Relaxed structures: I41/amd Sn(101) on Fm-3m HoAs(100)

6 cells of Sn(101) on 7 of HoAs(100), with [1-1-1] along [01-3]; the film is strained by +3.0% and −3.0% in the plane and +0.3% along its normal. The learned potential PET-MAD placed the film on the substrate, for up to three pairs of terminations. DFT then relaxed up to 6 Å on each side of the interface, with the rest of the substrate held and the rest of the film rigid, and the same atoms of each slab alone.

The interface (As28Ho28Sn60), relaxed in r2SCAN+rVV10:
116
Lattice="4.0753 8.1507 0 -12.226 4.0753 0 0 0 38.4" pbc="T T F"
As -0.001 0.005 7.582
As -8.152 4.081 7.582
As -4.076 4.081 7.582
As -0.001 4.081 7.582
As -8.152 8.156 7.582
As -4.076 8.156 7.582
As -0.001 8.156 7.582
Ho -6.116 2.044 7.725
Ho -2.04 2.044 7.725
Ho -10.191 6.12 7.725
Ho -6.116 6.12 7.725
Ho -2.04 6.12 7.725
Ho 2.035 6.12 7.725
Ho -6.116 10.195 7.725
Ho -0.001 0.004 10.528
Ho -8.151 4.079 10.528
Ho -4.076 4.079 10.528
Ho -0.001 4.079 10.528
Ho -8.151 8.155 10.528
Ho -4.076 8.155 10.528
Ho -0.001 8.155 10.528
As -6.116 2.042 10.557
As -2.04 2.042 10.557
As -10.191 6.117 10.557
As -6.116 6.117 10.557
As -2.04 6.117 10.557
As 2.035 6.117 10.557
As -6.116 10.192 10.557
As -0.006 0.001 13.416
Ho -6.115 2.039 13.378
Ho -2.047 2.027 13.393
As -8.149 4.088 13.395
As -4.081 4.075 13.409
As -0.009 4.085 13.417
Ho -10.203 6.123 13.401
Ho -6.103 6.123 13.412
Ho -2.046 6.116 13.431
Ho 2.044 6.113 13.413
As -0.003 8.142 13.425
As -8.148 8.159 13.431
As -4.083 8.165 13.434
Ho -6.117 10.202 13.404
As -2.09 2.031 16.248
Ho -8.179 4.098 16.202
Ho -4.075 4.093 16.241
Ho -0.039 4.066 16.245
As -2.06 10.191 16.23
Ho -0.011 0.039 16.257
As -10.198 6.141 16.279
As -6.126 6.122 16.339
Ho -4.072 8.127 16.288
Ho -0.045 8.12 16.261
Ho -8.169 8.156 16.264
As -6.109 10.196 16.314
As -2.062 6.11 16.353
As 2.019 6.101 16.375
Sn -1.986 1.034 18.926
Sn -5.99 2.115 18.924
Sn -6.284 11.178 18.951
Sn 0.982 1.963 19.083
Sn -5.042 6.038 19.115
Sn 3.066 6.233 19.052
Sn -7.651 4.607 19.32
Sn -3.217 3.666 19.499
Sn -0.461 4.776 19.453
Sn -8.607 7.373 19.563
Sn -0.517 7.728 19.679
Sn -4.483 8.906 19.759
Sn 1.591 5.556 21.668
Sn -2.596 6.887 21.732
Sn -6.653 8.271 21.736
Sn -0.514 1.415 21.784
Sn -4.634 2.883 21.911
Sn -8.722 4.144 21.935
Sn 0.826 8.393 22.336
Sn -1.161 4.265 22.439
Sn -5.281 5.716 22.517
Sn -9.4 7.015 22.504
Sn -3.218 9.746 22.488
Sn -7.3 11.094 22.482
Sn 0.759 2.066 24.526
Sn -3.316 3.424 24.526
Sn -7.391 4.783 24.526
Sn 2.797 6.141 24.526
Sn -1.278 7.5 24.526
Sn -5.354 8.858 24.526
Sn -1.913 0.854 25.276
Sn -5.988 2.212 25.276
Sn -10.063 3.571 25.276
Sn 0.125 4.929 25.276
Sn -3.95 6.288 25.276
Sn -8.026 7.646 25.276
Sn -1.954 4.095 27.332
Sn -6.03 5.453 27.332
Sn -10.105 6.812 27.332
Sn 0.083 8.17 27.332
Sn -3.992 9.529 27.332
Sn -8.067 10.887 27.332
Sn -0.557 1.531 28.097
Sn -4.632 2.89 28.097
Sn -8.708 4.248 28.097
Sn 1.481 5.606 28.097
Sn -2.595 6.965 28.097
Sn -6.67 8.323 28.097
Sn -0.684 4.691 30.075
Sn -4.76 6.049 30.075
Sn -8.835 7.408 30.075
Sn 1.353 8.766 30.075
Sn -2.722 10.125 30.075
Sn -6.797 11.483 30.075
Sn 0.765 2.138 30.782
Sn -3.311 3.496 30.782
Sn -7.386 4.854 30.782
Sn 2.802 6.213 30.782
Sn -1.273 7.571 30.782
Sn -5.348 8.93 30.782

The strained slab of I41/amd Sn(101) alone (Sn60), relaxed in r2SCAN+rVV10:
60
Lattice="4.0753 8.1507 0 -12.226 4.0753 0 0 0 25.6" pbc="T T F"
Sn -1.847 0.799 6.792
Sn -7.936 7.63 6.788
Sn 0.109 4.88 7
Sn -5.993 2.133 7.06
Sn -10.113 3.541 7.103
Sn -3.987 6.191 7.109
Sn -4.543 9.106 7.646
Sn -2.463 3.611 7.68
Sn -6.622 5.032 7.655
Sn -10.517 6.484 7.709
Sn -0.318 7.774 7.729
Sn -8.641 10.444 7.654
Sn -0.553 1.418 9.498
Sn -6.707 8.228 9.548
Sn -2.498 6.875 9.642
Sn -4.598 2.807 9.667
Sn -8.655 4.176 9.694
Sn 1.491 5.513 9.651
Sn -1.191 4.259 10.441
Sn -5.266 5.696 10.386
Sn -3.248 9.717 10.409
Sn -7.313 11.097 10.4
Sn -9.364 7.024 10.492
Sn 0.861 8.386 10.498
Sn 0.794 2.099 12.48
Sn -3.281 3.458 12.48
Sn -7.356 4.816 12.48
Sn 2.832 6.175 12.48
Sn -1.243 7.533 12.48
Sn -5.319 8.892 12.48
Sn -1.878 0.887 13.231
Sn -5.953 2.246 13.231
Sn -10.028 3.604 13.231
Sn 0.16 4.963 13.231
Sn -3.915 6.321 13.231
Sn -7.99 7.679 13.231
Sn -1.919 4.128 15.287
Sn -5.995 5.487 15.287
Sn -10.07 6.845 15.287
Sn 0.118 8.204 15.287
Sn -3.957 9.562 15.287
Sn -8.032 10.921 15.287
Sn -0.522 1.565 16.052
Sn -4.597 2.923 16.052
Sn -8.672 4.281 16.052
Sn 1.516 5.64 16.052
Sn -2.559 6.998 16.052
Sn -6.635 8.357 16.052
Sn -0.649 4.724 18.03
Sn -4.725 6.083 18.03
Sn -8.8 7.441 18.03
Sn 1.388 8.8 18.03
Sn -2.687 10.158 18.03
Sn -6.762 11.517 18.03
Sn 0.8 2.171 18.736
Sn -3.276 3.53 18.736
Sn -7.351 4.888 18.736
Sn 2.837 6.246 18.736
Sn -1.238 7.605 18.736
Sn -5.313 8.963 18.736
